Relaxed surfaces of Rb3V5Ag8O20Na2Cs2 (C2)

Miller indices refer to the conventional cell with roughly a = 30.1 Å, b = 5.8 Å, c = 7.4 Å, beta = 104.3°. A slab's termination, or an adsorbate's site, needn't be the most stable one. Unless it was free, the lattice is the bulk crystal's, which may come from another functional.

A (100) slab (8 Ag, 2 Cs, 2 Na, 20 O, 3 Rb and 5 V atoms), relaxed in r2SCAN+rVV10:
40
Lattice="5.8123 0 0 0 7.4763 0 0 0 29.9595" pbc="T T F"
O 4.834 2.695 8.252
O 1.023 4.694 8.254
Cs 0.042 7.44 8.82
V 0.015 3.702 9.199
Ag 2.99 2.264 9.306
Ag 2.873 5.119 9.309
O 1.023 2.669 10.199
O 4.839 4.744 10.195
O 3.913 0.875 11.051
O 1.888 6.406 11.114
Ag 5.775 1.752 12.07
Na 5.801 5.604 12.084
V 2.899 7.397 12.067
Rb 2.878 3.676 12.256
O 1.906 0.949 13.056
O 3.893 6.39 13.055
O 4.808 2.696 13.978
O 0.955 4.721 13.998
Ag 2.884 1.678 14.985
V 5.801 3.694 14.98
Ag 2.884 5.711 14.974
Rb 5.786 7.432 14.98
O 0.955 2.668 15.962
O 4.808 4.692 15.981
O 3.893 0.998 16.904
O 1.906 6.439 16.903
Rb 2.878 3.713 17.703
Na 5.801 1.785 17.876
Ag 5.775 5.636 17.89
V 2.899 7.468 17.892
O 1.888 0.982 18.845
O 3.913 6.513 18.908
O 4.839 2.645 19.764
O 1.023 4.719 19.761
Ag 2.873 2.27 20.651
Ag 2.99 5.125 20.654
V 0.015 3.686 20.761
Cs 0.042 7.424 21.139
O 1.023 2.695 21.706
O 4.834 4.693 21.707

A (10-1) slab (24 Ag, 6 Cs, 6 Na, 60 O, 9 Rb and 15 V atoms), relaxed in r2SCAN+rVV10 with the first 46 atoms held:
120
Lattice="5.8123 0 0 0 29.1121 0 0 0 27.6635" pbc="T T F"
Na 0.017 2.9 11.928
Ag 5.81 14.543 11.94
Ag 2.907 17.461 11.948
Ag 2.904 0.03 11.985
Ag 5.811 8.774 12.009
Na 2.923 11.672 11.997
Ag 5.805 20.373 11.995
Ag 0.001 26.224 11.977
O 3.96 1.925 12.83
O 1.948 3.832 12.751
O 3.846 7.776 12.798
O 3.886 13.575 12.823
O 1.91 15.567 12.841
O 1.952 21.336 12.792
O 3.841 25.267 12.802
O 1.901 9.788 12.854
O 3.934 19.337 12.893
O 1.874 27.259 12.897
Rb 5.789 0.011 13.832
V 2.907 2.874 13.802
Cs 0.01 5.813 13.834
V 2.901 8.785 13.824
V 2.913 14.567 13.832
Rb 0.005 17.426 13.807
V 2.901 20.349 13.839
Cs 0.01 23.321 13.83
Rb 0.005 11.709 13.856
V 2.907 26.261 13.862
O 1.874 1.876 14.766
O 3.934 9.798 14.771
O 1.91 13.567 14.823
O 3.886 15.559 14.841
O 1.901 19.347 14.809
O 3.96 27.21 14.833
O 3.841 3.868 14.862
O 1.952 7.799 14.871
O 3.846 21.359 14.865
O 1.948 25.302 14.912
Ag 0.001 2.91 15.686
Ag 5.805 8.762 15.668
Ag 2.907 11.674 15.715
Ag 5.81 14.591 15.723
Na 2.923 17.462 15.666
Ag 5.811 20.36 15.654
Na 0.017 26.234 15.735
Ag 2.904 29.105 15.679
Na 3.097 17.286 8.209
Ag 2.928 5.704 8.839
Ag 2.834 11.791 8.795
Ag 2.854 23.35 8.867
Ag 2.929 29.104 8.875
O 4.78 6.616 8.978
O 0.99 10.854 9.02
O 4.869 18.278 9.015
O 1.009 22.429 9.02
O 4.757 0.936 9.147
O 4.676 24.278 9.138
O 1.094 28.18 9.141
O 1.118 4.776 9.188
O 4.65 12.7 9.209
O 1.263 16.596 9.177
Cs 2.91 8.745 9.955
Cs 2.938 20.271 9.992
V 0.017 -0.003 10.116
V 5.809 5.758 10.059
V 5.779 11.729 10.099
V 0.077 17.433 10.07
V 5.79 23.337 10.056
Rb 2.939 2.863 10.177
Rb 2.899 26.234 10.207
Rb 2.861 14.626 10.263
O 4.856 16.401 11.032
O 0.94 1.033 11.127
O 4.86 4.756 11.085
O 0.883 6.856 11.052
O 4.874 10.678 11.109
O 0.983 12.671 11.119
O 4.893 22.276 11.077
O 0.947 24.36 11.062
O 4.863 28.093 11.13
O 0.931 18.487 11.163
Ag 2.893 5.825 11.952
Ag 2.908 23.281 11.963
Ag 2.908 5.853 15.7
Ag 2.893 23.31 15.712
O 4.863 1.042 16.533
O 0.931 10.647 16.501
O 0.983 16.464 16.544
O 0.94 28.102 16.537
O 0.947 4.775 16.602
O 4.893 6.859 16.586
O 4.856 12.734 16.632
O 4.874 18.457 16.555
O 0.883 22.279 16.611
O 4.86 24.378 16.579
Rb 2.861 14.508 17.401
V 0.017 0.025 17.547
Rb 2.899 2.9 17.456
Rb 2.939 26.272 17.487
V 5.79 5.797 17.607
V 0.077 11.702 17.594
V 5.779 17.405 17.565
V 5.809 23.377 17.605
Cs 2.938 8.864 17.672
Cs 2.91 20.39 17.708
O 1.094 0.954 18.522
O 4.676 4.856 18.526
O 1.263 12.539 18.487
O 4.65 16.435 18.455
O 1.118 24.359 18.476
O 4.757 28.199 18.517
O 1.009 6.705 18.643
O 4.869 10.856 18.649
O 0.99 18.28 18.644
O 4.78 22.519 18.686
Ag 2.929 0.03 18.788
Ag 2.854 5.785 18.797
Ag 2.928 23.43 18.825
Ag 2.834 17.343 18.869
Na 3.097 11.849 19.455

A (100) slab (16 Ag, 4 Cs, 4 Na, 40 O, 6 Rb and 10 V atoms), relaxed in r2SCAN+rVV10 with the first 46 atoms held:
80
Lattice="5.8123 0 0 0 7.4763 0 0 0 44.5156" pbc="T T F"
O 0.979 4.705 13.989
Ag 2.904 1.803 15.001
V 0.007 3.694 14.98
Ag 2.904 5.586 14.959
Rb 5.789 7.432 14.98
O 0.979 2.683 15.97
O 4.816 4.684 15.981
O 1.874 6.495 16.843
O 3.96 0.955 16.895
Rb 2.911 3.714 17.838
V 2.907 7.458 17.842
Na 0.017 1.855 17.872
Ag 0.001 5.574 17.876
O 1.948 1.031 18.802
O 3.841 6.397 18.835
O 4.807 2.709 19.758
O 1.027 4.626 19.75
Ag 2.905 1.863 20.77
V 5.807 3.678 20.762
Ag 2.899 5.522 20.788
Cs 0.01 7.422 20.782
O 4.858 4.724 21.75
O 0.94 2.65 21.77
O 3.846 0.978 22.746
O 1.952 6.381 22.766
Ag 5.811 1.766 23.746
Cs 2.917 3.683 23.734
Ag 5.805 5.583 23.728
V 2.901 7.427 23.754
O 1.901 0.919 24.758
O 3.934 6.479 24.765
O 4.855 2.597 25.713
O 0.935 4.708 25.681
Na 2.923 1.773 26.644
Ag 2.907 5.531 26.64
V 0.001 3.646 26.673
Rb 0.005 7.39 26.677
O 1.054 2.674 27.621
O 4.78 4.609 27.673
O 3.886 0.945 28.545
O 1.91 6.421 28.534
Ag 5.81 1.825 29.515
Rb 2.883 3.672 29.536
V 2.913 7.41 29.536
Ag 5.81 5.519 29.557
O 3.886 6.4 30.526
O 4.848 2.692 8.25
O 1.037 4.692 8.255
Cs 0.054 7.438 8.833
V 0.028 3.699 9.198
Ag 3.002 2.254 9.297
Ag 2.884 5.116 9.309
O 1.037 2.667 10.198
O 4.851 4.74 10.193
O 3.928 0.889 11.064
O 1.906 6.409 11.117
Ag 0.004 1.697 12.068
Na 0.008 5.602 12.078
V 2.919 7.396 12.076
Rb 2.906 3.662 12.228
O 1.933 0.941 13.078
O 3.915 6.386 13.052
O 4.833 2.692 13.977
O 1.927 0.937 30.539
O 4.839 2.687 31.438
O 1.008 4.718 31.463
Rb 0 7.442 32.288
Ag 2.91 1.932 32.447
V 0.012 3.709 32.439
Na 2.914 5.503 32.438
O 4.812 4.696 33.398
O 1.022 2.739 33.451
O 3.943 0.961 34.318
O 1.945 6.364 34.322
Ag 0.096 1.375 35.219
Ag 5.791 5.989 35.206
V 2.934 7.406 35.318
Cs 2.96 3.667 35.683
O 1.942 0.936 36.265
O 3.943 6.413 36.261
